Relaxed crystal structures

U2CN2 (P-3m1), relaxed in r2SCAN:
{"group": "P-3m1", "cell": {"a": 3.705, "c": 5.85}, "sites": [["C", "1a", 0, 0, 0], ["U", "2d", "1/3", "2/3", 0.2437], ["N", "2d", "1/3", "2/3", 0.6455]]}

B2CN2 (P3m1), relaxed in r2SCAN:
{"group": "P3m1", "cell": {"a": 2.547, "c": 31.204}, "sites": [["C", "1a", 0, 0, 0], ["C", "1b", "1/3", "2/3", 0.0158], ["C", "1b", "1/3", "2/3", 0.0658], ["C", "1c", "2/3", "1/3", 0.082], ["C", "1c", "2/3", "1/3", 0.1319], ["C", "1a", 0, 0, 0.1479], ["B", "1a", 0, 0, 0.2004], ["N", "1b", "1/3", "2/3", 0.2175], ["B", "1b", "1/3", "2/3", 0.267], ["N", "1c", "2/3", "1/3", 0.2842], ["B", "1c", "2/3", "1/3", 0.3336], ["N", "1a", 0, 0, 0.3509], ["B", "1a", 0, 0, 0.4003], ["N", "1b", "1/3", "2/3", 0.4176], ["B", "1b", "1/3", "2/3", 0.467], ["N", "1c", "2/3", "1/3", 0.4842], ["B", "1c", "2/3", "1/3", 0.5336], ["N", "1a", 0, 0, 0.5509], ["B", "1a", 0, 0, 0.6003], ["N", "1b", "1/3", "2/3", 0.6176], ["B", "1b", "1/3", "2/3", 0.667], ["N", "1c", "2/3", "1/3", 0.6842], ["B", "1c", "2/3", "1/3", 0.7336], ["N", "1a", 0, 0, 0.7509], ["B", "1a", 0, 0, 0.8003], ["N", "1b", "1/3", "2/3", 0.8175], ["B", "1b", "1/3", "2/3", 0.867], ["N", "1c", "2/3", "1/3", 0.8842], ["B", "1c", "2/3", "1/3", 0.9337], ["N", "1a", 0, 0, 0.9506]]}

ScTa2N2 (R-3m), relaxed in r2SCAN:
{"group": "R-3m", "cell": {"a": 3.07, "c": 22.824}, "sites": [["Sc", "3a", 0, 0, 0], ["Ta", "6c", 0, 0, 0.2193], ["N", "6c", 0, 0, 0.392]]}

LuTi2N2 (Immm), relaxed in r2SCAN:
{"group": "Immm", "cell": {"a": 3.178, "b": 4.114, "c": 10.027}, "sites": [["Lu", "2a", 0, 0, 0], ["Ti", "4i", 0, 0, 0.3066], ["N", "4j", 0.5, 0, 0.1708]]}

LuTi2N2 (Immm), relaxed in PBEsol:
{"group": "Immm", "cell": {"a": 3.156, "b": 4.094, "c": 9.946}, "sites": [["Lu", "2a", 0, 0, 0], ["Ti", "4i", 0, 0, 0.3062], ["N", "4j", 0.5, 0, 0.1707]]}

SrTa2N2 (R-3m), relaxed in r2SCAN:
{"group": "R-3m", "cell": {"a": 3.169, "c": 24.734}, "sites": [["Sr", "3a", 0, 0, 0], ["Ta", "6c", 0, 0, 0.2143], ["N", "6c", 0, 0, 0.407]]}
